Relaxed structures: Pm-3m PrMg(110) on Pbam Y4C5(100)

6 cells of PrMg(110) on 3 of Y4C5(100), with [1-10] along [001]; the film is strained by +1.8% and −0.7% in the plane and −0.8% along its normal. The learned potential PET-MAD placed the film on the substrate, for up to three pairs of terminations. DFT then relaxed up to 6 Å on each side of the interface, with the rest of the substrate held and the rest of the film rigid, and the same atoms of each slab alone.

The interface (60 C, 30 Mg, 30 Pr and 48 Y atoms), relaxed in r2SCAN+rVV10:
168
Lattice="10.9839 0 0 0 11.9391 0 0 0 40.32" pbc="T T F"
Y 1.835 5.549 7.114
Y 5.496 5.549 7.114
Y 9.158 5.549 7.114
C 1.835 3.21 7.7
C 5.496 3.21 7.7
C 9.158 3.21 7.7
Y 0.009 8.398 8.083
Y 3.67 8.398 8.083
Y 7.332 8.398 8.083
C 1.832 2.118 8.35
C 5.494 2.118 8.35
C 9.155 2.118 8.35
C 0.003 6.013 8.614
C 3.665 6.013 8.614
C 7.326 6.013 8.614
Y 0.002 3.612 9.38
Y 3.663 3.612 9.38
Y 7.325 3.612 9.38
C 1.828 10.061 9.519
C 5.489 10.061 9.519
C 9.151 10.061 9.519
C 1.84 8.735 9.608
C 5.501 8.735 9.608
C 9.162 8.735 9.608
Y 1.828 0.486 10.293
Y 5.49 0.486 10.293
Y 9.151 0.486 10.293
Y 1.836 6.481 10.332
Y 5.497 6.481 10.332
Y 9.158 6.481 10.332
C 1.833 2.826 11.057
C 5.494 2.826 11.057
C 9.156 2.826 11.057
C 1.828 4.129 11.287
C 5.489 4.129 11.287
C 9.151 4.129 11.287
Y 0.002 9.605 11.273
Y 3.663 9.605 11.273
Y 7.324 9.605 11.273
C 3.66 0.016 11.954
C 7.321 0.016 11.954
C 10.983 0.016 11.954
C 1.831 7.83 12.606
C 5.492 7.83 12.606
C 9.153 7.83 12.606
Y 0 2.34 12.668
Y 3.661 2.34 12.668
Y 7.323 2.34 12.668
C 1.831 9.13 12.875
C 5.492 9.13 12.875
C 9.153 9.13 12.875
Y 1.831 5.461 13.639
Y 5.492 5.461 13.639
Y 9.153 5.461 13.639
Y 1.831 11.431 13.569
Y 5.492 11.431 13.569
Y 9.153 11.431 13.569
C 1.831 3.161 14.334
C 5.492 3.161 14.334
C 9.153 3.161 14.334
C 1.829 1.877 14.648
C 5.494 1.876 14.647
Y 3.66 8.298 14.551
Y 7.332 8.289 14.569
Y 10.973 8.29 14.569
C 9.153 1.879 14.66
C 3.661 6.001 15.237
C 7.327 5.997 15.239
C 10.978 5.997 15.239
Y 0.001 3.656 15.945
Y 3.661 3.664 15.927
Y 7.32 3.657 15.944
C 1.798 10.127 15.946
C 5.517 10.129 15.944
C 9.151 10.108 15.978
C 1.808 8.82 16.14
C 5.509 8.821 16.138
C 9.151 8.801 16.179
Y 1.815 0.53 16.86
Y 5.499 0.532 16.859
Y 9.15 0.505 16.892
Y 1.835 6.482 16.939
Y 5.484 6.483 16.939
Y 9.151 6.468 16.958
C 1.795 2.811 17.625
C 5.521 2.812 17.624
C 9.153 2.804 17.64
C 1.838 4.127 17.681
C 5.483 4.129 17.681
C 9.152 4.116 17.673
Y 3.657 9.597 17.795
Y 7.332 9.597 17.878
Y 10.964 9.596 17.883
C 3.656 0.132 18.468
C 7.326 0.064 18.501
C 10.974 0.059 18.506
C 1.895 8.008 18.909
C 5.412 8.012 18.904
Y 3.657 2.578 19.147
C 9.146 7.889 19.086
Y 7.331 2.399 19.178
Y 10.971 2.387 19.179
C 1.948 9.16 19.561
C 5.364 9.165 19.558
C 9.143 9.084 19.672
Y 1.895 11.507 19.96
Y 5.426 11.513 19.953
Y 9.142 11.438 20.08
Pr 0.272 7.511 20.848
Pr 7.029 7.5 20.829
Mg 3.654 8.931 21.299
Mg 9.123 5.023 22.121
Mg 3.629 5.564 22.051
Mg 3.624 1.409 22.262
Mg 9.113 1.674 22.356
Pr 0.979 3.366 22.464
Pr 6.26 3.366 22.477
Mg 9.122 9.485 22.537
Pr 6.39 11.441 22.804
Pr 0.835 11.457 22.797
Pr 3.59 7.551 24.688
Mg 0.907 5.595 24.85
Mg 6.277 5.62 24.846
Pr 9.093 7.268 24.828
Pr 3.611 3.483 25.011
Mg 0.698 9.233 25.021
Mg 6.483 9.222 25.026
Pr 9.074 3.488 25.13
Pr 3.604 11.399 25.059
Pr 9.095 11.571 25.098
Mg 6.31 1.543 25.204
Mg 0.875 1.56 25.197
Mg 3.65 1.494 27.766
Mg 9.142 1.494 27.766
Pr 0.904 3.483 27.766
Pr 6.396 3.483 27.766
Mg 3.65 5.473 27.766
Mg 9.142 5.473 27.766
Pr 0.904 7.463 27.766
Pr 6.396 7.463 27.766
Mg 3.65 9.453 27.766
Mg 9.142 9.453 27.766
Pr 0.904 11.443 27.766
Pr 6.396 11.443 27.766
Pr 3.654 3.484 30.549
Pr 9.145 3.484 30.549
Pr 3.654 7.463 30.549
Pr 9.145 7.463 30.549
Pr 3.654 11.443 30.549
Pr 9.145 11.443 30.549
Mg 0.91 1.493 30.58
Mg 6.402 1.493 30.58
Mg 0.91 5.473 30.58
Mg 6.402 5.473 30.58
Mg 0.91 9.452 30.58
Mg 6.402 9.452 30.58
Mg 3.651 1.492 33.242
Mg 9.143 1.492 33.242
Mg 3.651 5.472 33.242
Mg 9.143 5.472 33.242
Mg 3.651 9.451 33.242
Mg 9.143 9.451 33.242
Pr 0.906 3.481 33.277
Pr 6.398 3.481 33.277
Pr 0.906 7.461 33.277
Pr 6.398 7.461 33.277
Pr 0.906 11.441 33.277
Pr 6.398 11.441 33.277

The strained slab of Pm-3m PrMg(110) alone (30 Mg and 30 Pr atoms), relaxed in r2SCAN+rVV10:
60
Lattice="10.9839 0 0 0 11.9391 0 0 0 25.6" pbc="T T F"
Mg 3.582 1.491 7.32
Mg 9.075 1.49 7.32
Mg 3.582 5.471 7.322
Mg 9.074 5.47 7.318
Mg 3.583 9.449 7.317
Mg 9.074 9.451 7.322
Pr 0.835 3.481 7.488
Pr 6.328 3.48 7.488
Pr 0.836 7.461 7.487
Pr 6.328 7.46 7.489
Pr 0.837 11.438 7.489
Pr 6.327 11.44 7.489
Mg 0.823 1.491 10.122
Mg 6.315 1.492 10.123
Pr 3.571 3.48 10.056
Pr 9.063 3.482 10.056
Mg 0.824 5.472 10.122
Mg 6.314 5.47 10.123
Pr 3.571 7.462 10.056
Pr 9.063 7.459 10.055
Mg 0.822 9.45 10.123
Mg 6.316 9.451 10.123
Pr 3.571 11.439 10.055
Pr 9.063 11.441 10.056
Mg 3.579 1.491 12.817
Mg 9.072 1.491 12.817
Pr 0.834 3.481 12.817
Pr 6.325 3.481 12.817
Mg 3.579 5.471 12.817
Mg 9.072 5.471 12.817
Pr 0.834 7.461 12.817
Pr 6.325 7.461 12.817
Mg 3.579 9.451 12.817
Mg 9.072 9.451 12.817
Pr 0.834 11.441 12.817
Pr 6.325 11.441 12.817
Mg 0.84 1.491 15.631
Mg 6.332 1.491 15.631
Pr 3.583 3.482 15.6
Pr 9.075 3.482 15.6
Mg 0.84 5.47 15.631
Mg 6.332 5.47 15.631
Pr 3.583 7.461 15.6
Pr 9.075 7.461 15.6
Mg 0.84 9.45 15.631
Mg 6.332 9.45 15.631
Pr 3.583 11.441 15.6
Pr 9.075 11.441 15.6
Mg 3.581 1.49 18.293
Mg 9.073 1.49 18.293
Pr 0.836 3.479 18.328
Pr 6.328 3.479 18.328
Mg 3.581 5.47 18.293
Mg 9.073 5.47 18.293
Pr 0.836 7.459 18.328
Pr 6.328 7.459 18.328
Mg 3.581 9.449 18.293
Mg 9.073 9.449 18.293
Pr 0.836 11.438 18.328
Pr 6.328 11.438 18.328
